Relaxed structures from a DFT study of an O vacancy near the interface of orthorhombic Hf0.5Zr0.5O2(100) on amorphous SiO2

They can include metastable forms and reference structures, such as a clean host or a free molecule. Learned potentials proposed many of the starting structures, and made any amorphous part.

A periodic cell (Hf50O347Si74Zr50, charge +2), relaxed in HSE06:
521
Lattice="11.3553 11.343 0 -11.2586 11.343 0 0 0 25.8547" pbc="T T T"
O -1.602 7.95 0.008
O -1.547 19.313 0.04
O -0.098 10.227 0.063
O -4.466 12.36 0.132
O 2.948 17.328 0.147
O -0.078 21.574 0.104
O 2.889 5.98 0.161
O -6.324 7.624 0.237
O 4.961 7.632 0.237
O -4.011 8.835 0.236
O 7.277 8.842 0.249
O 6.786 12.393 0.195
O 0.364 6.76 0.307
O -8.868 10.899 0.341
O -1.89 13.24 0.324
O 9.359 13.213 0.304
O 0.443 18.135 0.298
O 2.453 10.903 0.411
O -6.324 15.48 0.379
O 4.97 15.484 0.402
Zr -2.188 4.101 0.965
Hf 1.104 4.962 0.984
Zr -8.858 13.149 0.972
Zr 2.457 13.154 1.001
Zr -2.114 15.489 0.984
Hf 1.181 16.332 1.001
Hf -7.733 9.301 1.07
Hf 3.565 9.287 1.09
Zr -0.003 8.561 1.209
Zr 4.651 5.829 1.307
Zr -4.452 10.651 1.309
Zr 6.831 10.676 1.308
Zr 4.704 17.17 1.326
Zr 0.037 19.907 1.256
Hf -3.07 7.377 1.4
Hf -5.356 14.126 1.367
Hf 5.959 14.12 1.368
Hf -3.037 18.737 1.406
Hf -0.769 11.916 1.472
Hf 10.494 11.934 1.47
O -2.499 10.75 1.756
O 8.783 10.745 1.778
O -7.013 12.955 1.766
O 4.289 12.968 1.811
O -0.392 3.694 1.855
O -4.71 6.209 1.885
O 1.865 8.44 1.899
O -0.333 15.087 1.868
O -4.663 17.537 1.868
O 1.931 19.804 1.87
O 2.019 3.384 2.439
O -6.005 10.075 2.391
O 5.307 10.083 2.419
O -3.572 14.66 2.413
O 7.724 14.664 2.436
O 0.929 1.077 2.462
O 0.985 12.421 2.483
O 2.056 14.728 2.474
O -2.417 5.599 2.589
O 3.19 5.571 2.649
O -1.407 7.92 2.561
O -2.372 16.949 2.592
O 3.192 16.911 2.623
O -1.377 19.268 2.583
O -7.147 7.892 2.66
O 4.159 7.899 2.67
O -0.268 10.21 2.705
O -4.782 12.351 2.727
O -0.239 21.563 2.719
O 6.517 12.358 2.762
O 0.701 6.14 2.924
O -3.828 8.729 2.922
O 0.735 17.54 2.92
O 7.474 8.7 2.95
O 3.017 10.74 3.042
O -8.296 10.751 3.004
O -5.97 15.387 2.977
O 5.325 15.425 2.988
O -1.519 1.629 3.12
O -1.456 12.977 3.108
Zr 0.252 2.843 3.632
Zr 2.424 7.318 3.63
Zr -6.666 11.846 3.614
Zr 4.641 11.852 3.64
Zr 0.299 14.187 3.644
Zr 2.473 18.671 3.626
Zr -4.244 5.116 3.662
Zr -2.033 9.686 3.736
Zr 9.255 9.692 3.748
Zr -4.201 16.458 3.659
Hf 3.427 4.072 4.021
Hf -1.001 6.291 4.024
Hf -5.653 8.585 3.964
Hf 5.649 8.59 3.977
Hf -10.048 10.877 3.992
Hf 1.264 10.87 4.008
Hf -3.305 13.151 4.02
Hf 7.99 13.154 4.037
Hf 3.471 15.421 4.023
Hf -0.96 17.649 4.038
O -0.957 4.243 4.527
O -5.463 6.54 4.476
O 5.84 6.533 4.47
O 1.268 8.791 4.513
O -3.19 11.107 4.523
O 8.106 11.109 4.546
O -7.739 13.332 4.454
O 3.567 13.342 4.48
O -0.902 15.598 4.531
O 1.314 20.139 4.501
O 0.515 1.278 5.028
O -6.233 10.342 5.012
O 5.07 10.342 5.04
O 0.565 12.622 5.043
O -3.953 14.9 5.045
O 2.761 5.81 5.116
O -1.729 8.088 5.052
O 7.345 14.904 5.061
O 2.81 17.161 5.106
O -1.684 19.436 5.068
O 1.688 3.546 5.226
O -2.828 5.823 5.221
O 1.733 14.894 5.243
O -2.784 17.168 5.223
O -7.349 8.079 5.265
O 3.957 8.075 5.272
O -0.582 10.372 5.28
O -5.054 12.635 5.329
O -0.535 21.717 5.285
O 6.244 12.637 5.353
O -4.32 8.829 5.645
O 0.2 6.536 5.705
O 6.981 8.829 5.661
O -8.813 11.096 5.7
O 2.49 11.099 5.721
O -2.075 13.375 5.745
O -6.558 15.61 5.694
O 4.741 15.615 5.71
O 0.25 17.885 5.712
O 9.226 13.376 5.757
Zr -2.2 4.082 6.308
Zr 4.577 6.341 6.287
Zr 0.081 8.627 6.279
Zr -4.446 10.889 6.282
Zr 6.855 10.891 6.303
Zr -8.949 13.141 6.286
Zr 2.36 13.147 6.299
Zr -2.149 15.425 6.306
Zr 4.625 17.687 6.288
Zr 0.127 19.976 6.283
Hf -3.185 7.43 6.593
Hf -7.653 9.682 6.613
Hf 3.654 9.682 6.624
Hf -0.89 11.98 6.618
Hf 10.412 11.979 6.618
Hf -3.137 18.776 6.601
Hf 1.365 5.137 6.658
Hf -5.399 14.223 6.659
Hf 5.901 14.229 6.674
Hf 1.412 16.483 6.664
O -4.883 6.257 7.113
O 1.925 8.578 7.135
O -4.833 17.596 7.11
O 1.972 19.927 7.137
O -0.362 4 7.169
O -2.628 10.853 7.174
O 8.676 10.854 7.187
O -7.122 13.102 7.177
O 4.18 13.108 7.202
O -0.314 15.343 7.176
O 0.827 1.14 7.587
O -1.415 7.966 7.635
O -5.899 10.246 7.636
O 0.878 12.487 7.607
O -1.364 19.31 7.644
O 3.146 5.67 7.686
O 5.405 10.246 7.66
O -3.634 14.789 7.71
O 7.67 14.791 7.72
O 3.19 17.02 7.685
O -2.538 5.702 7.84
O -0.271 10.228 7.831
O -2.488 17.044 7.843
O -0.226 21.57 7.833
O 1.988 3.404 7.925
O -7.038 7.995 7.873
O 4.27 7.993 7.874
O 2.033 14.753 7.946
O -4.738 12.517 7.974
O 6.565 12.517 7.993
O 0.759 6.292 8.327
O -3.787 8.59 8.31
O 7.52 8.59 8.319
O 0.807 17.634 8.336
O -1.534 1.778 8.417
O -8.235 10.84 8.361
O 3.071 10.839 8.374
O -1.484 13.12 8.412
O -6.014 15.323 8.402
O 5.29 15.327 8.42
Zr 0.178 2.898 8.945
Zr -4.369 5.235 8.914
Zr 2.502 7.447 8.88
Zr -2.084 9.752 8.883
Zr 9.222 9.752 8.891
Zr -4.322 16.576 8.91
Zr 2.55 18.787 8.884
Zr -6.514 11.993 8.952
Zr 4.79 11.995 8.973
Zr 0.227 14.24 8.957
Hf -10.082 10.829 9.145
Hf -1.095 6.432 9.174
Hf 1.222 10.844 9.153
Hf -1.048 17.776 9.181
Hf 3.424 4.055 9.339
Hf -5.598 8.718 9.285
Hf 5.705 8.723 9.294
Hf -3.324 13.282 9.344
Hf 7.981 13.286 9.355
Hf 3.472 15.393 9.359
O -5.6 6.629 9.689
O 5.71 6.631 9.683
O 1.227 8.792 9.655
O 1.269 20.125 9.661
O -0.991 4.375 9.817
O -0.937 15.718 9.825
O -3.002 11.296 9.964
O 8.314 11.301 9.981
O -7.713 13.331 9.981
O 3.586 13.328 10.003
O 0.645 1.227 10.09
O 0.679 12.576 10.12
O 2.735 5.846 10.249
O -1.701 8.174 10.223
O -6.12 10.486 10.224
O 5.174 10.488 10.25
O -1.656 19.515 10.231
O 2.785 17.188 10.256
O -2.89 5.994 10.397
O -0.59 10.396 10.359
O -3.952 15.064 10.399
O 7.351 15.07 10.409
O -2.844 17.332 10.398
O -0.538 21.737 10.363
O 1.606 3.564 10.603
O -7.411 8.221 10.561
O 3.895 8.222 10.554
O -5.057 12.812 10.626
O 6.25 12.817 10.642
O 1.656 14.905 10.634
O -4.274 8.979 10.934
O 7.03 8.985 10.938
O 0.02 6.581 10.994
O -6.593 15.674 11.03
O 0.058 17.919 11.008
O -2.14 2.239 11.136
O -9.028 10.862 11.117
O 2.277 10.872 11.129
O -2.089 13.58 11.128
O 4.711 15.67 11.055
Zr 4.458 6.428 11.44
Zr 0.132 8.686 11.43
Zr 0.167 20.028 11.443
Zr -2.264 4.302 11.486
Zr -9.081 12.914 11.491
Zr 2.226 12.915 11.524
Zr -2.213 15.64 11.487
Zr 4.51 17.768 11.453
Zr -4.563 10.982 11.675
Zr 6.737 10.988 11.691
Hf -1.264 11.785 11.659
Hf 10.027 11.777 11.658
Hf 1.235 5.291 11.842
Hf -3.068 7.582 11.828
Hf -3.029 18.923 11.828
Hf 1.28 16.634 11.854
Hf -5.355 14.407 12.083
Hf 5.958 14.415 12.114
O -4.917 6.407 12.157
O 6.381 6.413 12.152
O 1.807 8.279 12.31
Hf -7.974 9.512 12.323
Hf 3.345 9.524 12.334
O 1.848 19.605 12.306
O -0.443 4.027 12.497
O -0.394 15.361 12.52
O 0.278 1.515 12.586
O -2.848 11.156 12.582
O 8.453 11.157 12.597
O 0.317 12.859 12.625
O 2.997 5.866 12.824
O 3.046 17.201 12.834
O -1.403 8.209 12.872
O -0.334 10.362 12.931
O -1.376 19.556 12.88
O -0.304 21.703 12.939
O -2.518 5.835 12.987
O -7.803 12.385 12.954
O 3.51 12.38 12.986
O -2.485 17.173 12.983
O -6.163 10.421 13.062
O 5.157 10.43 13.09
O -5.191 12.637 13.135
O 6.126 12.643 13.146
O 1.889 3.341 13.229
O -6.685 7.763 13.195
O 4.613 7.777 13.182
O -3.814 15.177 13.2
O 7.509 15.185 13.223
O 1.951 14.654 13.277
Si 0.284 2.904 13.382
Si 0.339 14.251 13.419
O -4.012 8.322 13.519
O 7.287 8.32 13.523
Si -5.189 7.271 13.569
Si 6.103 7.276 13.565
O -6.716 14.824 13.55
O 4.593 14.806 13.587
O 0.793 5.897 13.761
Si -6.49 11.875 13.759
Si 4.833 11.885 13.791
O 0.843 17.218 13.776
Si -0.966 9.312 13.997
Si -0.95 20.661 14.01
Si -3.482 5.183 14.138
Si -3.468 16.519 14.115
O -8.62 9.888 14.195
O 2.706 9.903 14.207
Si 3.164 3.588 14.329
Si 2.262 6.187 14.314
Si 2.314 17.508 14.325
Si 3.222 14.898 14.388
O -4.793 6.061 14.619
O -4.776 17.398 14.606
O -0.267 2.71 14.838
O 0.293 8.794 14.848
O 0.316 20.117 14.841
O -0.173 14.084 14.894
O -2.112 9.606 15.104
O 9.16 9.632 15.109
O 2.898 4.949 15.15
O 2.501 7.491 15.217
Si 1.864 8.987 15.214
O 2.945 16.278 15.174
O 2.539 18.823 15.217
Si 1.888 20.313 15.197
O -6.561 12.008 15.39
O 4.804 12.037 15.419
O -8.41 13.766 15.405
O -2.602 4.983 15.48
O 2.933 13.752 15.502
O -2.596 16.305 15.459
O -10.951 11.641 15.936
O 0.42 11.717 16.051
Si -0.245 1.793 16.159
Si -0.139 13.21 16.242
Si -7.225 13.184 16.309
O -1.74 7.336 16.434
Si 4.164 13.197 16.381
O -1.846 18.712 16.431
Si -2.057 8.918 16.572
O 9.565 12.971 16.59
O -6.174 14.405 16.578
O 5.153 14.487 16.576
Si -2.125 20.304 16.593
Si -1.862 5.749 16.706
O 1.752 9.611 16.739
O -1.693 13.053 16.666
Si -1.932 17.126 16.689
O 1.773 20.936 16.723
O -0.467 5.004 17.047
O -0.513 16.439 17.057
Si 0.501 21.859 17.117
Si 0.505 10.542 17.184
O 0.581 2.635 17.264
O 0.644 14.1 17.347
O -3.497 9.076 17.374
O 7.707 9.16 17.395
O -0.891 9.707 17.386
O 7.579 14.388 17.44
O -0.882 21.022 17.377
O -3.766 14.361 17.53
O -7.814 12.804 17.778
Si 6.109 14.897 17.807
O 3.719 12.755 17.889
Si 8.815 13.497 17.909
Si -5.276 14.755 17.865
Si -2.454 13.579 17.969
O -2.764 16.88 18.038
Si -0.159 3.803 18.102
O -2.635 5.549 18.099
Si -0.123 15.29 18.131
O 6.178 16.477 18.208
O -5.292 16.319 18.314
O -10.658 11.417 18.472
O 0.673 11.376 18.576
O -1.487 3.082 18.73
O 8.29 12.223 18.732
Si -4.133 8.819 18.834
Si 6.975 8.892 18.842
O -2.958 12.298 18.81
O -1.432 14.542 18.797
Si -3.902 5.75 19.031
Si -4.018 17.108 18.979
O -5.769 8.901 19.134
O -5.795 13.773 19.068
O 5.61 14.065 19.094
O 7.175 7.34 19.206
O 5.369 9.037 19.159
O 0.76 4.308 19.306
Si -7.244 13.077 19.27
O 0.805 15.937 19.262
O -3.883 7.331 19.353
Si 4.299 13.165 19.362
O 1.324 6.87 19.706
O 1.836 18.382 19.829
O -3.509 9.917 19.853
O 7.672 9.913 19.883
O -7.182 11.577 19.881
Si -2.78 11.322 20.045
Si 8.484 11.291 20.024
O 0.878 20.797 19.967
Si 0.306 22.297 19.96
O 0.545 9.343 20.052
Si 0.287 10.915 20.073
O 4.738 11.838 20.144
O 10.015 10.904 20.245
Si 1.241 5.396 20.367
O -8.006 13.915 20.436
O 3.366 13.97 20.434
O -3.779 16.437 20.439
Si 1.383 16.902 20.386
O -3.784 5.011 20.453
O 3.054 8.725 20.477
O -1.263 11.172 20.463
Si 1.529 8.209 20.592
Si -6.313 8.695 20.634
Si 4.661 8.778 20.615
O -8.023 9.142 20.724
Si 1.752 19.722 20.694
O 2.731 5.054 20.886
O 2.722 16.367 21.04
O -10.362 11.82 21.132
Si -7.389 10.765 21.218
O 1.087 11.741 21.18
O -3.51 12.124 21.313
O 8.062 12.141 21.302
O -6.103 15.478 21.252
O 5.179 15.651 21.283
Si 3.588 3.829 21.443
O -6.068 7.349 21.407
O 5.184 7.425 21.354
Si 3.671 15.173 21.505
O -6 10.015 21.552
O 0.287 17.119 21.559
O 0.273 5.452 21.668
O 5.076 9.909 21.7
Si 4.749 11.477 21.726
Si 6.699 15.888 21.727
Si -4.671 16.008 21.692
O 0.999 7.92 22.094
O 1.158 19.477 22.162
O 7.345 14.53 22.271
O -3.867 14.673 22.281
O -8.153 11.477 22.38
O 3.343 11.738 22.417
Si -3.454 13.197 22.422
O 5.816 12.371 22.541
Si 7.321 12.936 22.458
Si -9.717 11.963 22.599
Si 1.776 11.967 22.613
Si 0.457 6.574 22.835
O -4.798 17.107 22.845
Si 0.541 18.093 22.839
O -4.711 5.708 22.865
Si 5.444 7.043 22.91
O 3.378 3.624 23.035
Si -5.766 6.919 22.979
O 3.47 14.939 23.094
O 1.411 2.114 23.15
O 1.457 13.45 23.185
O -0.908 6.691 23.679
O 4.084 6.681 23.664
O -10.252 10.914 23.698
O 1.245 10.894 23.708
O 4.203 17.927 23.683
O -0.814 18.147 23.695
O -5.118 8.189 23.754
O 6.172 8.22 23.758
O -3.005 12.725 23.832
O 8.145 12.677 23.825
O 1.727 17.619 23.792
O 1.633 6.211 23.857
Si 2.515 2.822 24.161
Si 2.565 14.154 24.192
Si 2.827 6.939 24.69
Si 2.932 18.273 24.676
O -7.951 13.031 24.957
O 3.344 13.029 25.018
O 2.804 19.81 25.125
O 2.673 8.462 25.186
Si -1.101 6.407 25.283
Si -5.403 8.661 25.269
Si 5.887 8.671 25.271
Si -10.216 11.075 25.301
Si 1.154 11.068 25.298
Si 7.981 13.219 25.314
Si -1.028 17.79 25.293
Si -3.268 13.239 25.379
O 1.884 3.547 25.508
O 1.93 14.902 25.535
O -0.544 16.153 25.546
O -0.61 4.772 25.556
O -6.068 10.087 25.636
O -3.778 14.734 25.619
O 7.5 14.725 25.649
O 5.214 10.089 25.662
O 0.573 1.206 25.804
O -2.653 5.87 25.832
O 0.642 12.532 25.809
O -2.588 17.236 25.824
